Relaxed structures: Pnma PdSi(101) on Fm-3m CaO(100)

2 cells of PdSi(101) on 5 of CaO(100), with [010] along [011]; the film is strained by +1.9% and −0.6% in the plane and −0.2% along its normal. The learned potential PET-MAD placed the film on the substrate, for up to three pairs of terminations. DFT then relaxed up to 6 Å on each side of the interface, with the rest of the substrate held and the rest of the film rigid, and the same atoms of each slab alone.

The interface (40 Ca, 40 O, 24 Pd and 24 Si atoms), relaxed in r2SCAN+rVV10:
128
Lattice="3.3892 0 0 0 16.9459 0 0 0 43.2" pbc="T T F"
Ca 1.695 1.692 6.625
Ca 1.695 5.081 6.625
Ca 1.695 8.47 6.625
Ca 1.695 11.859 6.625
Ca 1.695 15.248 6.625
O 3.389 3.386 6.656
O 3.389 6.775 6.656
O 3.389 10.165 6.656
O 3.389 13.554 6.656
O 3.389 16.943 6.656
Ca 0.001 -0.001 8.991
O 1.694 1.694 9.001
Ca 0.001 3.388 8.991
O 1.694 5.084 9.001
Ca 0.001 6.777 8.991
O 1.694 8.473 9.001
Ca 0.001 10.166 8.991
O 1.694 11.862 9.001
Ca 0.001 13.556 8.991
O 1.694 15.251 9.001
O 0 0 11.382
Ca 1.695 1.695 11.382
O 0 3.389 11.382
Ca 1.695 5.084 11.382
O 0 6.778 11.382
Ca 1.695 8.473 11.382
O 0 10.168 11.382
Ca 1.695 11.862 11.382
O 0 13.557 11.382
Ca 1.695 15.251 11.382
Ca 0 0 13.779
O 1.695 1.695 13.779
Ca 0 3.389 13.779
O 1.695 5.084 13.779
Ca 0 6.778 13.779
O 1.695 8.473 13.779
Ca 0 10.168 13.779
O 1.695 11.862 13.779
Ca 0 13.557 13.779
O 1.695 15.251 13.779
O 0 0 16.175
Ca 1.695 1.695 16.175
O 0 3.389 16.175
Ca 1.695 5.084 16.175
O 0 6.778 16.175
Ca 1.695 8.473 16.175
O 0 10.168 16.175
Ca 1.695 11.862 16.175
O 0 13.557 16.175
Ca 1.695 15.251 16.175
Ca 0 0 18.572
O 1.695 1.695 18.572
Ca 0 3.389 18.572
O 1.695 5.084 18.572
Ca 0 6.778 18.572
O 1.695 8.473 18.572
Ca 0 10.168 18.572
O 1.695 11.862 18.572
Ca 0 13.557 18.572
O 1.695 15.251 18.572
Ca 1.695 1.637 20.912
O 0.001 16.939 20.942
O 0 3.438 20.969
Ca 1.695 5.08 20.951
O 0 6.733 21.02
Ca 1.695 8.512 20.958
O 0 10.143 20.955
Ca 1.695 11.882 20.964
O 0 13.578 20.971
Ca 1.695 15.245 20.986
O 1.695 1.681 23.143
O 1.695 11.863 23.216
Ca 0.001 3.189 23.29
O 1.695 8.45 23.267
Ca 0.001 0.007 23.414
Ca 0.001 6.925 23.375
Ca 0 10.221 23.398
Ca 0.001 13.559 23.419
O 1.695 15.303 23.352
O 1.696 5.03 23.582
Si 1.696 5.043 25.331
Pd 1.696 7.468 26.025
Pd 1.697 15.859 25.996
Pd 0.002 3.343 26.131
Pd 0.002 11.691 26.181
Si 1.696 13.44 26.328
Si 1.697 1.442 26.569
Si 1.697 9.857 26.739
Si 0.002 16.439 27.543
Si 0.002 7.896 27.614
Si 0.003 4.357 28.258
Si 0.003 12.778 28.32
Pd 0.002 1.848 28.508
Pd 1.697 14.568 28.54
Pd 1.697 6.094 28.569
Pd 0.002 10.298 28.608
Pd 1.697 3.655 30.066
Pd 0.003 7.879 30.108
Pd 1.697 12.117 30.103
Pd 0.003 16.368 30.055
Si 1.697 1.214 30.286
Si 1.697 9.658 30.342
Si 1.696 6.052 30.913
Si 1.696 14.525 30.913
Si 0.002 4.129 31.798
Si 0.002 12.602 31.798
Si 0.004 0.509 32.376
Si 0.004 8.982 32.376
Pd 1.697 2.306 32.615
Pd 0.001 6.522 32.628
Pd 1.697 10.779 32.615
Pd 0.001 14.995 32.628
Pd 1.696 8.334 34.13
Pd 1.696 16.806 34.13
Pd 0.005 4.1 34.161
Pd 0.005 12.573 34.161
Si 1.699 5.842 34.474
Si 1.699 14.315 34.474
Si 1.697 2.197 35.057
Si 1.697 10.67 35.057
Si 0.003 0.259 36.031
Si 0.003 8.732 36.031
Si 0.002 5.112 36.532
Si 0.002 13.585 36.532
Pd 0.002 2.673 36.598
Pd 1.693 6.895 36.584
Pd 0.002 11.146 36.598
Pd 1.693 15.368 36.584

The strained slab of Pnma PdSi(101) alone (24 Pd and 24 Si atoms), relaxed in r2SCAN+rVV10:
48
Lattice="3.3892 0 0 0 16.9459 0 0 0 24" pbc="T T F"
Pd 0.001 3.276 6.744
Pd 0.002 11.749 6.744
Si 1.697 5.043 6.808
Pd 1.697 7.48 6.76
Si 1.697 13.517 6.808
Pd 1.697 15.953 6.76
Si 1.697 1.437 7.271
Si 1.697 9.91 7.271
Si 0.003 7.984 8.273
Si 0.003 16.457 8.273
Si 0.005 4.32 8.863
Si 0.004 12.793 8.863
Pd 0.004 1.852 9.209
Pd 1.7 6.06 9.195
Pd 0.004 10.325 9.209
Pd 1.699 14.533 9.195
Pd 1.698 3.649 10.74
Pd 0.004 7.869 10.737
Pd 1.698 12.122 10.74
Pd 0.004 16.342 10.737
Si 1.698 1.2 10.954
Si 1.698 9.673 10.954
Si 1.698 6.042 11.559
Si 1.698 14.515 11.559
Si 0.004 4.119 12.444
Si 0.004 12.592 12.444
Si 0.005 0.499 13.022
Si 0.005 8.972 13.022
Pd 1.699 2.296 13.261
Pd 0.002 6.512 13.274
Pd 1.699 10.769 13.261
Pd 0.002 14.985 13.274
Pd 0.006 4.09 14.807
Pd 1.698 8.323 14.775
Pd 0.006 12.563 14.807
Pd 1.698 16.796 14.775
Si 1.701 5.832 15.12
Si 1.701 14.305 15.12
Si 1.699 2.187 15.703
Si 1.699 10.66 15.703
Si 0.004 0.249 16.677
Si 0.004 8.722 16.677
Pd 0.003 2.663 17.244
Si 0.003 5.102 17.178
Pd 1.695 6.885 17.23
Pd 0.003 11.136 17.244
Si 0.003 13.575 17.178
Pd 1.695 15.358 17.23
